Relaxed structures from a DFT study of a neutral Zn atom on Al's site in clean AlAs(110)

They can include metastable forms and reference structures, such as a clean host or a free molecule. Learned potentials proposed many of the starting structures, and made any amorphous part.

A slab (Al53As54H12Zn, net moment 1 μB), relaxed in r2SCAN+rVV10 with the first 24 atoms held:
120
Lattice="12.0183 0 0 0 11.331 0 0 0 30" pbc="T T F"
H 0 0.912 6
H 4.006 0.912 6
H 8.012 0.912 6
H 2.003 3.366 6.041
H 6.009 3.366 6.041
H 10.015 3.366 6.041
H 0 6.578 6
H 4.006 6.578 6
H 8.012 6.578 6
H 2.003 9.031 6.041
H 6.009 9.031 6.041
H 10.015 9.031 6.041
Al 0 0 7.29
Al 4.006 0 7.29
Al 8.012 0 7.29
As 2.003 4.249 7.29
As 6.009 4.249 7.29
As 10.015 4.249 7.29
Al 0 5.665 7.29
Al 4.006 5.665 7.29
Al 8.012 5.665 7.29
As 2.003 9.915 7.29
As 6.009 9.915 7.29
As 10.015 9.915 7.29
As 0 1.341 9.324
As 4.006 1.34 9.325
As 8.012 1.34 9.325
Al 2.003 2.754 9.258
Al 6.009 2.753 9.255
Al 10.015 2.754 9.257
As 0 7.005 9.325
As 4.006 7.006 9.324
As 8.012 7.007 9.323
Al 2.003 8.419 9.257
Al 6.009 8.419 9.258
Al 10.016 8.419 9.257
As 2.003 4.168 11.276
As 6.009 4.168 11.27
As 10.015 4.168 11.274
Al 0 5.583 11.311
Al 4.006 5.584 11.308
Al 8.012 5.584 11.307
As 2.002 9.833 11.274
As 6.009 9.834 11.274
As 10.016 9.834 11.273
Al 0 11.25 11.308
Al 4.005 11.249 11.31
Al 8.013 11.248 11.309
As 0 1.34 13.3
As 4.005 1.338 13.305
As 8.013 1.338 13.303
Al 2.003 2.756 13.291
Al 6.009 2.752 13.28
Al 10.015 2.755 13.288
As 0 7.003 13.306
As 4.006 7.005 13.301
As 8.012 7.006 13.298
Al 2.003 8.42 13.287
Al 6.008 8.421 13.288
Al 10.017 8.42 13.285
As 2.004 4.167 15.305
As 6.008 4.169 15.286
As 10.015 4.169 15.299
Al 0.001 5.585 15.305
Al 4.005 5.586 15.297
Al 8.011 5.584 15.291
As 2.002 9.833 15.297
As 6.008 9.835 15.299
As 10.018 9.835 15.293
Al 8.013 11.248 15.298
Al 0.002 11.253 15.296
Al 4.004 11.25 15.302
As 0.004 1.346 17.288
As 4.004 1.34 17.3
As 8.014 1.34 17.294
Al 2.006 2.765 17.327
Al 6.009 2.754 17.292
Al 10.017 2.759 17.314
As 0.001 7.005 17.302
As 4.003 7.006 17.291
As 8.011 7.014 17.279
Al 2.004 8.426 17.313
Al 6.002 8.426 17.315
Al 10.018 8.423 17.305
As 6.007 4.179 19.289
As 10.019 4.157 19.335
Al 0.008 5.588 19.298
Al 3.995 5.601 19.297
Al 8.021 5.59 19.262
As 2 9.818 19.335
As 6.004 9.822 19.339
As 10.018 9.823 19.321
Al 8.008 11.247 19.283
Al -0.001 11.252 19.273
Al 3.999 11.257 19.298
As 2.005 4.153 19.355
As 12.01 1.349 21.28
As 3.988 1.374 21.311
As 8.004 1.355 21.298
Al 6.003 2.777 21.322
As 0.013 7.002 21.323
As 4.023 7.015 21.295
As 8.031 7.058 21.252
Al 10.01 2.771 21.4
Al 2.021 8.435 21.41
Al 5.998 8.446 21.417
Al 10.049 8.457 21.393
Al 1.973 2.801 21.452
Al 8.138 5.227 22.808
Al 0.004 10.843 22.847
Al 8.012 10.827 22.847
Al 12.012 5.139 22.886
Zn 3.689 5.257 22.895
Al 4.007 10.838 22.85
As 5.957 4.326 23.238
As 2.004 9.681 23.535
As 6.011 9.679 23.545
As 10.021 9.676 23.529
As 1.9 3.918 23.627
As 10.009 3.971 23.559

A slab (Al53As54H12Zn, net moment 1 μB), relaxed in r2SCAN+rVV10 with the first 24 atoms held:
120
Lattice="12.0183 0 0 0 11.331 0 0 0 30" pbc="T T F"
H 0 0.912 6
H 4.006 0.912 6
H 8.012 0.912 6
H 2.003 3.366 6.041
H 6.009 3.366 6.041
H 10.015 3.366 6.041
H 0 6.578 6
H 4.006 6.578 6
H 8.012 6.578 6
H 2.003 9.031 6.041
H 6.009 9.031 6.041
H 10.015 9.031 6.041
Al 0 0 7.29
Al 4.006 0 7.29
Al 8.012 0 7.29
As 2.003 4.249 7.29
As 6.009 4.249 7.29
As 10.015 4.249 7.29
Al 0 5.665 7.29
Al 4.006 5.665 7.29
Al 8.012 5.665 7.29
As 2.003 9.915 7.29
As 6.009 9.915 7.29
As 10.015 9.915 7.29
As 0 1.34 9.325
As 4.006 1.34 9.325
As 8.012 1.341 9.324
Al 2.003 2.753 9.257
Al 6.009 2.754 9.257
Al 10.015 2.754 9.257
As 0 7.006 9.323
As 4.006 7.006 9.323
As 8.012 7.005 9.324
Al 2.003 8.42 9.257
Al 6.009 8.419 9.257
Al 10.015 8.419 9.257
As 2.003 4.168 11.273
As 6.009 4.168 11.274
As 10.016 4.168 11.274
Al 0 5.583 11.307
Al 4.006 5.583 11.307
Al 8.012 5.583 11.309
As 2.003 9.834 11.274
As 6.01 9.834 11.273
As 10.015 9.834 11.273
Al 0 11.249 11.311
Al 4.006 11.249 11.311
Al 8.012 11.25 11.309
As 0 1.337 13.306
As 4.006 1.337 13.306
As 8.012 1.342 13.302
Al 2.003 2.753 13.285
Al 6.007 2.755 13.288
Al 10.017 2.755 13.288
As 0 7.006 13.298
As 4.006 7.006 13.298
As 8.012 7.004 13.303
Al 2.003 8.422 13.287
Al 6.01 8.421 13.285
Al 10.015 8.421 13.285
As 2.003 4.167 15.295
As 6.007 4.167 15.299
As 10.018 4.167 15.299
Al 0.002 5.585 15.292
Al 4.004 5.585 15.292
Al 8.012 5.58 15.295
As 2.003 9.835 15.298
As 6.011 9.838 15.293
As 10.014 9.838 15.293
Al 0.001 11.253 15.306
Al 4.005 11.253 15.306
Al 8.012 11.254 15.298
As 0.004 1.339 17.305
As 4.002 1.339 17.305
As 8.012 1.347 17.292
Al 2.003 2.766 17.322
Al 6.003 2.756 17.315
Al 10.021 2.756 17.315
As 4.01 7.018 17.278
As 8.012 7 17.29
As 12.014 7.018 17.278
Al 2.003 8.431 17.315
Al 6.016 8.426 17.304
Al 10.008 8.426 17.304
As 6.008 4.148 19.34
As 10.017 4.148 19.34
As 2.003 4.183 19.317
Al 0.002 5.576 19.251
Al 4.004 5.576 19.251
Al 8.012 5.574 19.275
As 2.003 9.829 19.333
As 6.014 9.827 19.317
As 10.01 9.827 19.317
Al 4.012 11.266 19.313
Al 8.012 11.261 19.284
Al 12.013 11.266 19.313
As 4.018 7.051 21.236
As 12.007 7.051 21.236
As 0.004 1.355 21.316
As 4.002 1.355 21.316
As 8.012 1.352 21.31
Zn 2.003 2.738 21.343
As 8.012 7.014 21.284
Al 5.996 2.749 21.399
Al 10.029 2.749 21.399
Al 2.003 8.463 21.406
Al 6.028 8.466 21.387
Al 9.996 8.465 21.387
Al 4.015 10.829 22.836
Al 12.009 10.829 22.836
Al 8.012 5.179 22.854
Al 4.16 5.277 22.851
Al 11.864 5.277 22.851
Al 8.012 10.821 22.858
As 2.003 4.295 23.258
As 2.003 9.671 23.534
As 6.012 9.652 23.537
As 10.013 9.652 23.537
As 6.037 3.988 23.558
As 9.987 3.988 23.558

A slab (Al53As54H12Zn, net moment 0.9 μB), relaxed in r2SCAN+rVV10 with the first 24 atoms held:
120
Lattice="12.0183 0 0 0 11.331 0 0 0 30" pbc="T T F"
H 0 0.912 6
H 4.006 0.912 6
H 8.012 0.912 6
H 2.003 3.366 6.041
H 6.009 3.366 6.041
H 10.015 3.366 6.041
H 0 6.578 6
H 4.006 6.578 6
H 8.012 6.578 6
H 2.003 9.031 6.041
H 6.009 9.031 6.041
H 10.015 9.031 6.041
Al 0 0 7.29
Al 4.006 0 7.29
Al 8.012 0 7.29
As 2.003 4.249 7.29
As 6.009 4.249 7.29
As 10.015 4.249 7.29
Al 0 5.665 7.29
Al 4.006 5.665 7.29
Al 8.012 5.665 7.29
As 2.003 9.915 7.29
As 6.009 9.915 7.29
As 10.015 9.915 7.29
As 0 1.341 9.323
As 4.006 1.341 9.324
As 8.012 1.341 9.323
Al 2.003 2.755 9.258
Al 6.009 2.755 9.258
Al 10.015 2.755 9.259
As 0 7.006 9.324
As 4.006 7.007 9.323
As 8.012 7.006 9.324
Al 2.003 8.42 9.259
Al 6.009 8.42 9.259
Al 10.015 8.42 9.258
As 2.003 4.17 11.273
As 6.009 4.17 11.273
As 10.015 4.171 11.274
Al 0.001 5.587 11.312
Al 4.006 5.586 11.31
Al 8.011 5.587 11.311
As 2.003 9.837 11.274
As 6.009 9.837 11.274
As 10.015 9.837 11.272
Al 0 11.253 11.31
Al 4.006 11.253 11.312
Al 8.012 11.252 11.31
As 0.001 1.344 13.3
As 4.006 1.344 13.302
As 8.012 1.344 13.3
Al 2.004 2.764 13.294
Al 6.008 2.763 13.294
Al 10.015 2.762 13.292
As 0.002 7.009 13.302
As 4.006 7.008 13.298
As 8.011 7.009 13.302
Al 2.005 8.426 13.292
Al 6.007 8.426 13.292
Al 10.015 8.423 13.285
As 2.007 4.178 15.297
As 6.006 4.178 15.298
As 10.015 4.18 15.297
Al 0.005 5.595 15.305
Al 4.006 5.61 15.32
Al 8.007 5.595 15.305
As 2.004 9.843 15.299
As 6.009 9.842 15.299
As 10.016 9.836 15.292
Al 4.006 11.263 15.307
Al 8.015 11.256 15.299
Al 12.016 11.257 15.299
As 4.006 1.364 17.289
As 8.015 1.353 17.283
As 12.016 1.353 17.283
Al 1.998 2.786 17.331
Al 6.015 2.785 17.331
Al 10.016 2.778 17.318
As 0.005 7.023 17.294
As 4.006 7.014 17.303
As 8.008 7.024 17.293
Al 2.02 8.429 17.324
Al 5.992 8.429 17.324
Al 10.016 8.434 17.315
As 2.008 4.189 19.317
As 6.006 4.188 19.317
As 10.016 4.188 19.326
Al 0.018 5.599 19.289
Zn 4.008 5.613 19.318
Al 7.996 5.599 19.288
As 2.004 9.842 19.335
As 6.008 9.842 19.335
As 10.016 9.842 19.325
Al 0.003 11.275 19.281
Al 4.006 11.279 19.283
Al 8.01 11.274 19.281
As 4.008 1.398 21.281
As 8.015 1.386 21.282
As 12.016 1.387 21.282
As 0.007 7.062 21.288
As 4.008 7.091 21.281
As 8.007 7.062 21.286
Al 1.999 2.824 21.373
Al 6.016 2.827 21.374
Al 10.015 2.813 21.393
Al 2.015 8.486 21.433
Al 5.999 8.487 21.433
Al 10.016 8.476 21.404
Al 8.017 5.211 22.839
Al 12.011 5.21 22.84
Al 4.007 5.25 22.814
Al 0.002 10.886 22.857
Al 4.007 10.894 22.856
Al 8.012 10.885 22.858
As 10.014 4.042 23.524
As 2.01 4.068 23.494
As 6.003 4.066 23.498
As 10.017 9.72 23.525
As 2.001 9.744 23.552
As 6.013 9.744 23.553

A slab (Al53As54H12Zn, net moment 0.9 μB), relaxed in r2SCAN+rVV10 with the first 24 atoms held:
120
Lattice="12.0183 0 0 0 11.331 0 0 0 30" pbc="T T F"
H 0 0.912 6
H 4.006 0.912 6
H 8.012 0.912 6
H 2.003 3.366 6.041
H 6.009 3.366 6.041
H 10.015 3.366 6.041
H 0 6.578 6
H 4.006 6.578 6
H 8.012 6.578 6
H 2.003 9.031 6.041
H 6.009 9.031 6.041
H 10.015 9.031 6.041
Al 0 0 7.29
Al 4.006 0 7.29
Al 8.012 0 7.29
As 2.003 4.249 7.29
As 6.009 4.249 7.29
As 10.015 4.249 7.29
Al 0 5.665 7.29
Al 4.006 5.665 7.29
Al 8.012 5.665 7.29
As 2.003 9.915 7.29
As 6.009 9.915 7.29
As 10.015 9.915 7.29
As 0 1.34 9.324
As 4.006 1.34 9.324
As 8.012 1.341 9.324
Al 2.003 2.754 9.256
Al 6.008 2.755 9.259
Al 10.017 2.755 9.259
As 0 7.007 9.324
As 4.006 7.007 9.324
As 8.012 7.007 9.324
Al 2.003 8.421 9.26
Al 6.01 8.421 9.259
Al 10.015 8.421 9.259
As 2.003 4.17 11.265
As 6.008 4.17 11.274
As 10.017 4.17 11.274
Al 0.002 5.588 11.312
Al 4.004 5.588 11.312
Al 8.012 5.584 11.309
As 2.003 9.837 11.274
As 6.009 9.837 11.273
As 10.015 9.837 11.273
Al 0.001 11.256 11.316
Al 4.005 11.256 11.316
Al 8.012 11.255 11.314
As 0.004 1.345 13.305
As 4.002 1.345 13.305
As 8.012 1.346 13.305
Al 2.003 2.78 13.301
Al 6.004 2.761 13.294
Al 10.02 2.761 13.294
As 0 7.011 13.303
As 4.006 7.011 13.303
As 8.012 7.004 13.301
Al 2.003 8.43 13.295
Al 6.012 8.424 13.289
Al 10.013 8.424 13.289
As 2.003 4.168 15.3
As 6.005 4.178 15.3
As 10.019 4.178 15.3
Al 0.019 5.583 15.303
Al 3.987 5.583 15.303
Al 8.012 5.589 15.304
As 6.01 9.838 15.294
As 10.014 9.838 15.293
As 2.003 9.851 15.296
Al 4.01 11.273 15.32
Al 8.012 11.26 15.306
Al 12.014 11.273 15.319
As 0.008 1.367 17.283
As 3.998 1.367 17.283
As 8.012 1.362 17.291
Zn 2.003 2.785 17.339
Al 5.992 2.76 17.317
Al 10.032 2.76 17.317
As 0.004 7.018 17.295
As 4.002 7.018 17.295
As 8.012 7.024 17.292
Al 2.003 8.445 17.314
Al 6.004 8.44 17.318
Al 10.02 8.44 17.318
As 2.003 4.18 19.334
As 6.003 4.183 19.325
As 10.021 4.183 19.325
Al 0.021 5.607 19.3
Al 3.985 5.607 19.3
Al 8.012 5.607 19.286
As 6.008 9.843 19.334
As 10.016 9.843 19.334
As 2.003 9.854 19.326
Al 0 11.294 19.265
Al 4.006 11.294 19.265
Al 8.012 11.276 19.281
As 0.007 1.399 21.282
As 4 1.399 21.283
As 8.012 1.394 21.285
As 4.009 7.063 21.3
As 8.012 7.052 21.294
As 12.016 7.063 21.3
Al 2.003 2.845 21.408
Al 6.006 2.816 21.398
Al 10.018 2.816 21.398
Al 2.003 8.486 21.403
Al 6.011 8.482 21.414
Al 10.013 8.482 21.414
Al 4.007 10.887 22.845
Al 12.017 10.888 22.845
Al 0.004 5.214 22.859
Al 4.001 5.214 22.859
Al 8.012 5.204 22.855
Al 8.012 10.886 22.851
As 6.007 4.045 23.53
As 10.018 4.045 23.53
As 2.003 9.73 23.527
As 6.01 9.728 23.535
As 10.014 9.728 23.535
As 2.003 4.056 23.557

A slab (Al53As54H12Zn, net moment 0.9 μB), relaxed in r2SCAN+rVV10 with the first 24 atoms held:
120
Lattice="12.0183 0 0 0 11.331 0 0 0 30" pbc="T T F"
H 0 0.912 6
H 4.006 0.912 6
H 8.012 0.912 6
H 2.003 3.366 6.041
H 6.009 3.366 6.041
H 10.015 3.366 6.041
H 0 6.578 6
H 4.006 6.578 6
H 8.012 6.578 6
H 2.003 9.031 6.041
H 6.009 9.031 6.041
H 10.015 9.031 6.041
Al 0 0 7.29
Al 4.006 0 7.29
Al 8.012 0 7.29
As 2.003 4.249 7.29
As 6.009 4.249 7.29
As 10.015 4.249 7.29
Al 0 5.665 7.29
Al 4.006 5.665 7.29
Al 8.012 5.665 7.29
As 2.003 9.915 7.29
As 6.009 9.915 7.29
As 10.015 9.915 7.29
As 0.003 1.34 9.324
As 4.003 1.34 9.324
As 8.012 1.342 9.325
Al 2.003 2.771 9.268
Al 6.004 2.754 9.26
Al 10.02 2.754 9.26
As 4.008 7.009 9.324
As 8.012 7.003 9.326
As 12.017 7.009 9.324
Al 2.003 8.423 9.262
Al 6.011 8.42 9.258
Al 10.014 8.42 9.258
As 2.003 4.162 11.271
As 6.004 4.171 11.276
As 10.02 4.171 11.276
Al 0.019 5.577 11.309
Al 3.987 5.577 11.309
Al 8.012 5.581 11.312
As 2.003 9.844 11.273
As 6.01 9.833 11.271
As 10.014 9.833 11.271
Al 4.009 11.267 11.327
Al 8.012 11.254 11.314
Al 12.015 11.267 11.327
As 0.007 1.354 13.297
As 3.999 1.354 13.296
As 8.012 1.351 13.302
Al 5.992 2.749 13.289
Al 10.032 2.749 13.289
Zn 2.003 2.777 13.299
As 0.004 7.006 13.304
As 4.002 7.006 13.304
As 8.012 7.011 13.303
Al 2.003 8.433 13.287
Al 6.004 8.427 13.289
Al 10.021 8.427 13.289
As 2.003 4.176 15.295
As 6.003 4.184 15.293
As 10.022 4.185 15.293
Al 0.022 5.592 15.312
Al 3.984 5.592 15.312
Al 8.012 5.594 15.301
As 6.009 9.846 15.299
As 10.016 9.846 15.299
As 2.003 9.856 15.294
Al -0.001 11.283 15.282
Al 4.007 11.283 15.282
Al 8.012 11.266 15.297
As 0.006 1.368 17.289
As 4 1.368 17.289
As 8.012 1.365 17.291
Al 2.003 2.808 17.31
Al 6.005 2.782 17.31
Al 10.019 2.783 17.31
As 4.008 7.035 17.297
As 8.012 7.028 17.292
As 12.016 7.035 17.297
Al 6.01 8.45 17.32
Al 10.015 8.45 17.32
Al 2.003 8.453 17.312
As 2.003 4.184 19.349
As 6.007 4.184 19.331
As 10.017 4.184 19.331
Al 0.003 5.619 19.29
Al 4.003 5.619 19.29
Al 8.012 5.614 19.287
As 2.003 9.852 19.332
As 6.009 9.853 19.336
As 10.015 9.853 19.336
Al 0.001 11.287 19.283
Al 4.005 11.287 19.283
Al 8.012 11.285 19.287
As 0 1.391 21.297
As 4.006 1.391 21.297
As 8.012 1.392 21.296
As 0 7.057 21.3
As 4.006 7.057 21.3
As 8.012 7.056 21.296
Al 2.003 2.816 21.419
Al 6.009 2.816 21.406
Al 10.016 2.816 21.407
Al 2.003 8.482 21.407
Al 6.009 8.481 21.41
Al 10.015 8.481 21.41
Al 0.002 5.21 22.86
Al 4.004 5.21 22.86
Al 8.012 5.209 22.856
Al 4.008 10.875 22.856
Al 8.012 10.877 22.856
Al 12.017 10.875 22.856
As 2.003 4.049 23.55
As 6.009 4.047 23.537
As 10.015 4.047 23.537
As 2.003 9.715 23.537
As 6.01 9.713 23.54
As 10.014 9.713 23.54
